Relaxed structures from a DFT study of Si on Ga's site at the threading edge (a-type) dislocation in GaN (P63mc)

They can include metastable forms and reference structures, such as a clean host or a free molecule. Learned potentials proposed many of the starting structures, and made any amorphous part.

The defect in the dipole's cell (Ga339N340Si), relaxed in r2SCAN:
680
Lattice="27.1054 0 -0.0001 1.511 27.6512 -0.0001 0 0 10.3674" pbc="T T T"
Ga 19.522 7.014 -0.001
Ga 17.975 9.81 0.004
Ga 21.074 9.774 0.006
Ga 14.91 9.944 0.002
Ga 24.164 9.853 0.004
Ga 27.196 10.043 0.002
Ga 11.895 10.131 0
Ga 19.52 12.547 0.012
Ga 22.579 12.569 0.012
Ga 16.494 12.692 0.006
Ga 25.592 12.763 0.005
Ga 13.5 12.897 0.002
Ga 1.446 13.057 0.001
Ga 10.526 13.125 0
Ga 18.044 15.419 0.019
Ga 24.028 15.462 0.019
Ga 15.076 15.666 0.004
Ga 26.984 15.768 0.004
Ga 12.079 15.865 0.003
Ga 2.897 15.974 0.003
Ga 9.047 16.016 0.002
Ga 5.969 16.056 0.001
Ga 16.732 18.419 0.016
Ga 25.328 18.479 0.016
Ga 13.703 18.607 0.005
Ga 1.269 18.684 0.005
Ga 10.625 18.748 0.003
Ga 4.376 18.796 0.002
Ga 7.507 18.816 0.002
Ga 18.84 21.119 0.01
Ga 23.219 21.141 0.009
Ga 15.571 21.29 0.003
Ga 26.503 21.336 0.003
Ga 12.338 21.449 0
Ga 2.655 21.49 0
Ga 9.117 21.543 0
Ga 5.892 21.558 -0.001
Ga 21.031 23.699 0.007
Ga 17.523 23.898 0.005
Ga 24.548 23.916 0.005
Ga 14.142 24.078 0
Ga 27.95 24.102 0
Ga 15.941 26.662 0
Ga 26.139 26.665 0
N 17.979 9.824 1.949
N 21.077 9.787 1.949
N 24.168 9.866 1.948
N 14.907 9.958 1.949
N 11.879 10.148 1.945
N 27.209 10.057 1.944
N 3.034 10.378 1.924
N 8.943 10.42 1.924
N 5.988 10.651 1.9
N 19.528 12.571 1.946
N 22.571 12.592 1.946
N 16.504 12.708 1.946
N 25.581 12.777 1.944
N 13.51 12.919 1.946
N 1.434 13.069 1.939
N 10.534 13.138 1.939
N 4.437 13.295 1.93
N 7.527 13.316 1.93
N 21.037 15.308 1.897
N 18.048 15.43 1.949
N 24.022 15.472 1.948
N 15.085 15.686 1.948
N 26.972 15.783 1.945
N 12.089 15.881 1.945
N 2.885 15.991 1.941
N 9.058 16.032 1.941
N 5.969 16.07 1.94
N 19.581 18.097 1.889
N 22.479 18.114 1.888
N 13.689 18.62 1.947
N 1.28 18.693 1.946
N 4.381 18.8 1.946
N 7.51 18.82 1.946
N 10.625 18.757 1.946
N 18.595 21.144 1.939
N 23.458 21.164 1.939
N 19.521 1.532 1.962
N 16.193 1.589 1.963
N 22.857 1.576 1.963
N 12.819 1.747 1.962
N 26.249 1.727 1.962
N 2.558 1.91 1.964
N 9.423 1.925 1.965
N 5.994 2.087 1.971
N 17.882 4.282 1.959
N 21.164 4.268 1.958
N 24.471 4.338 1.959
N 14.588 4.375 1.959
N 0.728 4.497 1.961
N 11.245 4.537 1.962
N 4.166 4.708 1.97
N 7.82 4.728 1.97
N 19.525 7.015 1.955
N 22.733 7.036 1.954
N 16.324 7.08 1.954
N 25.953 7.149 1.954
N 13.122 7.216 1.955
N 2.091 7.363 1.951
N 9.894 7.416 1.952
N 5.211 7.797 1.95
N 6.78 7.808 1.951
N 16.699 18.437 1.952
N 25.358 18.494 1.95
N 15.493 21.297 1.952
N 26.578 21.338 1.951
N 12.317 21.446 1.953
N 2.677 21.481 1.953
N 5.898 21.549 1.953
N 9.114 21.536 1.953
N 21.031 23.632 1.983
N 17.513 23.88 1.97
N 24.557 23.894 1.969
N 14.136 24.06 1.961
N 27.955 24.078 1.96
N 4.198 24.221 1.959
N 10.808 24.209 1.959
N 7.507 24.267 1.959
N 19.35 26.459 1.969
N 22.714 26.459 1.969
N 15.941 26.635 1.964
N 26.139 26.634 1.964
N 2.441 26.812 1.962
N 12.555 26.814 1.962
N 5.83 26.967 1.964
N 9.18 26.967 1.964
Ga 19.915 19.927 2.505
Ga 22.142 19.942 2.504
Ga 17.85 0.674 2.589
Ga 21.192 0.672 2.589
Ga 14.472 0.827 2.59
Ga 24.585 0.823 2.59
Ga 0.887 1 2.591
Ga 11.085 1.004 2.591
Ga 4.308 1.171 2.588
Ga 7.68 1.173 2.588
Ga 16.217 3.438 2.59
Ga 19.52 3.38 2.59
Ga 22.83 3.422 2.59
Ga 12.882 3.588 2.59
Ga 26.185 3.564 2.59
Ga 2.482 3.75 2.594
Ga 9.499 3.768 2.594
Ga 5.995 3.966 2.595
Ga 17.908 6.123 2.592
Ga 21.135 6.107 2.592
Ga 14.686 6.217 2.591
Ga 24.373 6.176 2.591
Ga 0.528 6.331 2.59
Ga 11.449 6.377 2.589
Ga 3.818 6.529 2.591
Ga 8.175 6.551 2.591
Ga 19.519 8.849 2.597
Ga 16.402 8.917 2.596
Ga 22.65 8.869 2.597
Ga 25.757 8.981 2.597
Ga 13.323 9.057 2.595
Ga 1.701 9.185 2.596
Ga 10.291 9.246 2.595
Ga 4.611 9.552 2.589
Ga 7.378 9.569 2.588
Ga 21.057 11.608 2.599
Ga 17.978 11.65 2.599
Ga 24.132 11.692 2.599
Ga 14.942 11.798 2.596
Ga 27.155 11.894 2.594
Ga 11.945 11.997 2.593
Ga 3.009 12.196 2.592
Ga 8.973 12.24 2.591
Ga 5.988 12.406 2.591
Ga 19.517 14.383 2.596
Ga 22.57 14.404 2.596
Ga 16.493 14.536 2.597
Ga 25.589 14.603 2.596
Ga 13.521 14.765 2.593
Ga 1.441 14.898 2.594
Ga 10.528 14.969 2.592
Ga 4.448 15.098 2.594
Ga 7.507 15.12 2.593
Ga 21.036 17.09 2.575
Ga 18.061 17.25 2.592
Ga 24.01 17.291 2.591
Ga 15.129 17.532 2.597
Ga 26.938 17.618 2.597
Ga 12.115 17.719 2.593
Ga 2.861 17.814 2.594
Ga 5.952 17.891 2.593
Ga 9.052 17.857 2.593
Ga 16.98 20.267 2.592
Ga 25.084 20.316 2.592
Ga 13.857 20.455 2.588
Ga 28.224 20.52 2.589
Ga 4.308 20.629 2.589
Ga 10.691 20.589 2.589
Ga 7.504 20.651 2.59
Ga 19.16 22.918 2.595
Ga 22.904 22.935 2.594
Ga 15.76 23.123 2.586
Ga 26.319 23.159 2.587
Ga 2.563 23.313 2.588
Ga 12.432 23.281 2.587
Ga 5.865 23.385 2.588
Ga 9.144 23.373 2.588
Ga 21.031 25.546 2.588
Ga 17.599 25.719 2.59
Ga 24.472 25.731 2.59
Ga 14.205 25.898 2.59
Ga 27.885 25.913 2.59
Ga 4.167 26.063 2.589
Ga 7.506 26.112 2.588
Ga 10.837 26.053 2.589
N 17.913 6.13 4.546
N 21.128 6.117 4.546
N 14.712 6.22 4.544
N 24.347 6.185 4.544
N 0.445 6.326 4.54
N 11.535 6.366 4.54
N 3.561 6.492 4.52
N 8.438 6.512 4.521
N 19.517 8.848 4.541
N 16.406 8.912 4.54
N 22.643 8.868 4.54
N 13.342 9.044 4.537
N 25.738 8.974 4.537
N 1.661 9.168 4.531
N 10.334 9.225 4.532
N 4.539 9.54 4.501
N 7.454 9.556 4.501
N 17.973 11.64 4.539
N 21.057 11.601 4.539
N 24.136 11.682 4.538
N 14.94 11.785 4.538
N 27.157 11.883 4.535
N 11.944 11.979 4.536
N 3.003 12.193 4.524
N 8.979 12.235 4.524
N 5.989 12.372 4.511
N 19.512 14.362 4.539
N 22.576 14.383 4.538
N 16.494 14.527 4.535
N 25.59 14.597 4.533
N 13.519 14.748 4.539
N 1.443 14.889 4.533
N 10.524 14.958 4.534
N 4.452 15.082 4.528
N 7.5 15.103 4.528
N 21.038 17.014 4.487
N 18.094 17.249 4.531
N 23.98 17.291 4.531
N 15.155 17.517 4.543
N 26.914 17.609 4.541
N 12.124 17.708 4.541
N 2.852 17.805 4.538
N 9.05 17.847 4.538
N 5.948 17.884 4.537
N 17.133 20.248 4.549
N 24.934 20.301 4.548
N 13.906 20.448 4.549
N 28.176 20.517 4.548
N 4.293 20.631 4.545
N 10.704 20.587 4.546
N 7.502 20.653 4.545
N 5.862 23.398 4.55
N 17.847 0.696 4.557
N 21.196 0.696 4.557
N 14.473 0.849 4.554
N 24.583 0.851 4.554
N 0.885 1.029 4.555
N 11.087 1.028 4.555
N 4.311 1.204 4.559
N 7.676 1.204 4.559
N 19.52 3.398 4.552
N 22.828 3.443 4.551
N 16.219 3.455 4.551
N 12.891 3.604 4.551
N 26.175 3.586 4.551
N 2.467 3.767 4.558
N 9.515 3.78 4.558
N 5.995 4.028 4.571
N 20.245 19.836 4.575
N 21.816 19.846 4.574
N 19.206 22.928 4.567
N 22.86 22.947 4.567
N 15.782 23.125 4.557
N 26.298 23.166 4.556
N 2.555 23.327 4.552
N 12.439 23.29 4.552
N 9.145 23.384 4.55
N 21.032 25.572 4.565
N 17.605 25.735 4.558
N 24.467 25.751 4.558
N 14.208 25.917 4.555
N 27.882 25.937 4.554
N 4.169 26.089 4.554
N 7.505 26.132 4.553
N 10.834 26.075 4.555
Ga 4.885 7.713 5.085
Ga 7.111 7.729 5.085
Ga 16.189 1.612 5.181
Ga 19.521 1.553 5.181
Ga 22.859 1.602 5.181
Ga 12.821 1.768 5.181
Ga 26.247 1.753 5.181
Ga 2.554 1.934 5.181
Ga 9.427 1.946 5.181
Ga 5.995 2.121 5.178
Ga 17.882 4.292 5.18
Ga 21.162 4.28 5.181
Ga 14.593 4.385 5.178
Ga 24.464 4.353 5.179
Ga 0.709 4.508 5.176
Ga 11.264 4.544 5.175
Ga 4.121 4.732 5.182
Ga 7.867 4.75 5.182
Ga 19.522 7.014 5.183
Ga 22.719 7.036 5.182
Ga 16.335 7.077 5.181
Ga 25.909 7.146 5.18
Ga 13.167 7.209 5.178
Ga 1.946 7.35 5.179
Ga 10.043 7.4 5.178
Ga 17.975 9.81 5.188
Ga 21.074 9.773 5.188
Ga 14.91 9.944 5.185
Ga 24.164 9.853 5.188
Ga 27.196 10.044 5.185
Ga 11.895 10.131 5.184
Ga 3.013 10.374 5.179
Ga 8.969 10.415 5.178
Ga 5.99 10.574 5.167
Ga 19.521 12.547 5.189
Ga 22.578 12.569 5.189
Ga 16.493 12.692 5.189
Ga 25.592 12.763 5.188
Ga 13.5 12.897 5.185
Ga 1.446 13.057 5.184
Ga 10.526 13.125 5.184
Ga 4.453 13.265 5.183
Ga 7.515 13.286 5.182
Ga 21.038 15.275 5.195
Ga 18.045 15.42 5.185
Ga 24.027 15.463 5.185
Ga 15.076 15.666 5.189
Ga 26.984 15.767 5.189
Ga 12.08 15.865 5.186
Ga 2.897 15.974 5.186
Ga 9.047 16.016 5.186
Ga 5.969 16.056 5.185
Ga 19.653 18.08 5.192
Ga 22.41 18.097 5.193
Ga 16.733 18.423 5.188
Ga 25.327 18.483 5.189
Ga 13.702 18.608 5.188
Ga 1.269 18.685 5.189
Ga 10.625 18.748 5.187
Ga 4.376 18.796 5.186
Ga 7.507 18.816 5.186
Ga 18.842 21.113 5.186
Ga 23.217 21.135 5.185
Ga 15.571 21.29 5.184
Ga 26.503 21.336 5.184
Ga 12.338 21.449 5.183
Ga 2.655 21.49 5.183
Ga 9.117 21.543 5.183
Ga 5.892 21.558 5.183
Ga 21.031 23.697 5.19
Ga 17.524 23.896 5.187
Ga 24.547 23.914 5.187
Ga 14.142 24.078 5.183
Ga 27.95 24.102 5.183
Ga 4.197 24.244 5.182
Ga 10.808 24.228 5.182
Ga 7.506 24.285 5.182
Ga 19.346 26.492 5.182
Ga 22.719 26.493 5.182
Ga 15.941 26.661 5.183
Ga 26.139 26.665 5.184
Ga 2.442 26.842 5.182
Ga 12.554 26.839 5.182
Ga 5.834 26.994 5.181
Ga 9.176 26.992 5.181
N 19.521 1.532 7.146
N 16.194 1.589 7.147
N 22.857 1.575 7.147
N 12.82 1.746 7.146
N 26.248 1.726 7.146
N 2.558 1.91 7.148
N 9.423 1.925 7.149
N 17.883 4.283 7.142
N 21.164 4.269 7.142
N 24.47 4.339 7.143
N 14.589 4.375 7.143
N 0.727 4.498 7.145
N 11.245 4.537 7.146
N 19.525 7.018 7.138
N 22.732 7.039 7.138
N 16.326 7.083 7.139
N 13.123 7.216 7.139
N 25.951 7.152 7.138
N 2.091 7.363 7.135
N 9.894 7.416 7.136
N 5.211 7.798 7.134
N 6.78 7.809 7.135
N 17.983 9.832 7.133
N 21.077 9.794 7.133
N 24.164 9.874 7.132
N 14.908 9.959 7.132
N 11.88 10.149 7.129
N 27.209 10.057 7.128
N 3.033 10.378 7.108
N 8.943 10.421 7.107
N 5.987 10.652 7.083
N 19.54 12.596 7.127
N 22.558 12.617 7.127
N 16.506 12.707 7.129
N 25.579 12.776 7.127
N 13.512 12.92 7.13
N 1.432 13.07 7.123
N 10.534 13.139 7.122
N 4.436 13.295 7.114
N 7.527 13.316 7.114
N 18.044 15.422 7.118
N 24.026 15.464 7.117
N 15.089 15.687 7.132
N 26.969 15.784 7.129
N 12.091 15.882 7.128
N 2.883 15.991 7.124
N 9.059 16.033 7.125
N 5.969 16.07 7.124
N 16.736 18.431 7.13
N 25.32 18.487 7.129
N 13.701 18.619 7.131
N 1.268 18.692 7.13
N 4.377 18.8 7.13
N 7.51 18.82 7.13
N 10.629 18.756 7.131
N 18.598 21.122 7.12
N 23.455 21.142 7.119
N 15.496 21.293 7.136
N 26.574 21.333 7.135
N 12.318 21.445 7.136
N 2.675 21.48 7.136
N 5.897 21.549 7.136
N 9.115 21.535 7.137
N 14.138 24.058 7.144
N 27.954 24.076 7.144
N 4.197 24.221 7.143
N 10.809 24.209 7.143
N 7.507 24.267 7.143
N 15.943 26.632 7.148
N 26.138 26.631 7.148
N 2.441 26.812 7.146
N 12.556 26.813 7.146
N 5.83 26.966 7.148
N 9.18 26.967 7.148
N 5.994 2.087 7.155
N 4.165 4.708 7.153
N 7.82 4.728 7.154
N 21.037 15.442 7.162
N 19.677 17.989 7.157
N 22.384 18.004 7.156
N 21.031 23.625 7.167
N 17.517 23.871 7.153
N 24.554 23.886 7.152
N 19.351 26.456 7.153
N 22.714 26.456 7.153
Ga 19.918 19.922 7.693
Ga 22.138 19.937 7.691
Ga 17.85 0.672 7.773
Ga 21.192 0.671 7.773
Ga 14.473 0.825 7.774
Ga 24.584 0.822 7.774
Ga 0.887 1 7.775
Ga 11.086 1.004 7.775
Ga 4.307 1.171 7.772
Ga 7.681 1.173 7.772
Ga 16.218 3.438 7.774
Ga 19.52 3.38 7.774
Ga 22.83 3.422 7.774
Ga 12.883 3.588 7.774
Ga 26.184 3.564 7.774
Ga 2.481 3.751 7.778
Ga 9.5 3.768 7.777
Ga 5.995 3.966 7.779
Ga 17.909 6.124 7.776
Ga 21.135 6.108 7.776
Ga 14.687 6.218 7.774
Ga 24.373 6.177 7.775
Ga 0.527 6.332 7.773
Ga 11.45 6.377 7.773
Ga 3.818 6.529 7.774
Ga 8.175 6.552 7.775
Ga 16.405 8.921 7.78
Ga 19.52 8.851 7.781
Ga 22.649 8.871 7.781
Ga 25.754 8.985 7.78
Ga 13.324 9.057 7.779
Ga 1.7 9.185 7.78
Ga 10.292 9.246 7.779
Ga 4.611 9.552 7.772
Ga 7.378 9.57 7.771
Ga 21.057 11.614 7.786
Ga 17.986 11.66 7.782
Ga 24.125 11.701 7.781
Ga 14.944 11.797 7.78
Ga 27.154 11.893 7.778
Ga 11.946 11.998 7.776
Ga 3.008 12.197 7.776
Ga 8.973 12.24 7.775
Ga 5.988 12.406 7.775
Ga 19.505 14.397 7.789
Ga 22.582 14.418 7.789
Ga 16.491 14.532 7.782
Ga 25.592 14.599 7.78
Ga 13.523 14.767 7.777
Ga 1.44 14.899 7.778
Ga 10.529 14.97 7.776
Ga 4.447 15.099 7.778
Ga 7.507 15.12 7.777
Si 21.035 17.093 7.757
Ga 18.059 17.222 7.79
Ga 24.012 17.262 7.79
Ga 15.144 17.533 7.778
Ga 26.923 17.62 7.778
Ga 12.122 17.719 7.776
Ga 2.855 17.814 7.778
Ga 5.951 17.891 7.776
Ga 9.054 17.857 7.776
Ga 16.98 20.263 7.782
Ga 25.084 20.312 7.782
Ga 13.858 20.455 7.773
Ga 28.223 20.52 7.774
Ga 4.307 20.629 7.773
Ga 10.692 20.589 7.773
Ga 7.504 20.651 7.773
Ga 19.161 22.911 7.778
Ga 22.903 22.928 7.777
Ga 15.76 23.12 7.771
Ga 26.319 23.156 7.771
Ga 2.563 23.312 7.772
Ga 12.432 23.28 7.771
Ga 5.865 23.385 7.772
Ga 9.144 23.373 7.772
Ga 21.031 25.543 7.772
Ga 17.601 25.715 7.773
Ga 24.47 25.726 7.773
Ga 14.206 25.896 7.773
Ga 27.885 25.911 7.773
Ga 4.167 26.063 7.772
Ga 7.506 26.112 7.772
Ga 10.837 26.053 7.772
N 21.038 17.024 9.517
N 17.847 0.696 9.74
N 21.196 0.697 9.74
N 14.473 0.85 9.738
N 24.583 0.851 9.737
N 0.885 1.029 9.739
N 11.087 1.028 9.739
N 4.311 1.204 9.743
N 7.676 1.204 9.743
N 19.52 3.398 9.735
N 22.828 3.443 9.735
N 16.219 3.455 9.735
N 12.891 3.604 9.735
N 26.175 3.586 9.735
N 2.467 3.767 9.742
N 9.515 3.78 9.742
N 17.914 6.131 9.729
N 21.128 6.117 9.729
N 14.712 6.22 9.727
N 24.347 6.185 9.728
N 0.445 6.326 9.724
N 11.535 6.366 9.724
N 3.561 6.492 9.704
N 8.438 6.512 9.704
N 19.517 8.849 9.725
N 16.407 8.912 9.723
N 22.642 8.869 9.724
N 13.343 9.044 9.721
N 25.738 8.974 9.72
N 1.661 9.168 9.715
N 10.334 9.225 9.716
N 4.539 9.54 9.684
N 7.454 9.557 9.684
N 17.974 11.641 9.721
N 21.057 11.604 9.724
N 24.135 11.683 9.719
N 14.94 11.784 9.721
N 27.157 11.883 9.719
N 11.944 11.979 9.72
N 3.003 12.193 9.707
N 8.979 12.235 9.707
N 5.989 12.372 9.695
N 19.501 14.361 9.712
N 22.587 14.383 9.712
N 16.495 14.528 9.721
N 25.589 14.597 9.719
N 13.519 14.748 9.722
N 1.443 14.889 9.717
N 10.524 14.958 9.717
N 4.452 15.082 9.712
N 7.5 15.103 9.712
N 18.088 17.239 9.712
N 23.986 17.282 9.712
N 15.157 17.518 9.723
N 26.913 17.61 9.721
N 12.124 17.708 9.723
N 2.852 17.804 9.721
N 9.051 17.847 9.721
N 5.948 17.884 9.72
N 20.245 19.855 9.73
N 21.815 19.866 9.729
N 17.135 20.244 9.737
N 24.932 20.297 9.736
N 13.907 20.448 9.733
N 28.176 20.517 9.732
N 4.292 20.631 9.729
N 10.704 20.587 9.73
N 7.502 20.653 9.728
N 19.206 22.93 9.749
N 22.861 22.949 9.748
N 15.782 23.125 9.74
N 26.298 23.165 9.739
N 2.555 23.327 9.735
N 12.439 23.29 9.736
N 5.862 23.398 9.733
N 9.145 23.384 9.734
N 21.032 25.573 9.749
N 17.604 25.736 9.741
N 24.467 25.751 9.74
N 14.208 25.917 9.738
N 27.882 25.937 9.738
N 4.169 26.089 9.738
N 7.505 26.132 9.737
N 10.834 26.075 9.738
N 5.995 4.028 9.755
Ga 4.885 7.713 10.268
Ga 7.111 7.729 10.269
Ga 21.038 15.269 10.347
Ga 19.646 18.101 10.347
Ga 22.417 18.118 10.347
Ga 16.189 1.612 10.364
Ga 19.521 1.553 10.364
Ga 22.859 1.602 10.365
Ga 12.821 1.769 10.364
Ga 26.247 1.753 10.365
Ga 2.554 1.934 10.364
Ga 9.427 1.946 10.364
Ga 5.995 2.121 10.362
Ga 17.882 4.293 10.364
Ga 21.162 4.28 10.364
Ga 14.593 4.385 10.362
Ga 24.464 4.353 10.362
Ga 0.709 4.508 10.36
Ga 11.264 4.544 10.359
Ga 4.121 4.732 10.366
Ga 7.867 4.75 10.366
Ga 22.719 7.036 10.366
Ga 16.335 7.077 10.365
Ga 25.909 7.146 10.363
Ga 13.167 7.209 10.362
Ga 1.946 7.35 10.363
Ga 10.043 7.4 10.362
Ga 3.013 10.374 10.363
Ga 8.969 10.415 10.362
Ga 5.99 10.574 10.35
Ga 4.453 13.266 10.366
Ga 7.515 13.286 10.366
Ga 4.197 24.244 10.366
Ga 10.808 24.228 10.366
Ga 7.506 24.285 10.365
Ga 19.346 26.492 10.365
Ga 22.719 26.494 10.365
Ga 2.442 26.842 10.366
Ga 12.554 26.839 10.366
Ga 5.834 26.994 10.364
Ga 9.176 26.992 10.364
